Relaxed structures: P63/mmc GaS(0001) on Fm-3m ZrO2(111)

1 cell of GaS(0001) on 1 of ZrO2(111), with [1-210] along [10-1]; the film is strained by +0.4% and +0.4% in the plane and +0.0% along its normal. The learned potential PET-MAD placed the film on the substrate, for up to three pairs of terminations. DFT then relaxed up to 6 Å on each side of the interface, with the rest of the substrate held and the rest of the film rigid, and the same atoms of each slab alone.

The interface (6 Ga, 14 O, 6 S and 7 Zr atoms), relaxed in r2SCAN+rVV10:
33
Lattice="3.5926 0 0 -1.7963 3.1113 0 0 0 56" pbc="T T F"
O 0.003 2.074 7.161
Zr 1.795 3.103 7.956
O 1.798 1.035 8.695
O 1.797 3.109 10.103
Zr 1.792 1.035 10.849
O 0.001 2.072 11.578
O 1.796 1.037 13.048
Zr 0 2.074 13.781
O 0 0 14.514
O 0 2.074 15.981
Zr 0 0 16.714
O 1.796 1.037 17.448
O 0 0 18.914
Zr 1.796 1.037 19.648
O 0 2.074 20.381
O 1.796 1.038 21.857
Zr -0.001 2.075 22.592
O -0.001 0.001 23.331
O 0 2.076 24.742
Zr 3.591 0 25.48
O 1.797 1.039 26.247
S 0 0.004 28.767
Ga 1.796 1.041 29.82
Ga 1.797 1.04 32.26
S 0 0.003 33.325
S 1.797 1.041 36.487
Ga 0 0.003 37.556
Ga 0 0.003 39.996
S 1.796 1.04 41.064
S 0 0.003 44.225
Ga 1.798 1.042 45.295
Ga 1.794 1.042 47.741
S -0.003 0.005 48.816

The strained slab of P63/mmc GaS(0001) alone (6 Ga and 6 S atoms), relaxed in r2SCAN+rVV10:
12
Lattice="3.5926 0 0 -1.7963 3.1113 0 0 0 33.6" pbc="T T F"
S -0.001 0.003 6.762
Ga 1.796 1.04 7.836
Ga 1.798 1.039 10.28
S 0.001 0.003 11.348
S 1.798 1.041 14.51
Ga 0.001 0.003 15.578
Ga 0.001 0.003 18.018
S 1.797 1.04 19.086
S 0.001 0.003 22.248
Ga 1.799 1.042 23.318
Ga 1.795 1.042 25.764
S -0.002 0.005 26.838
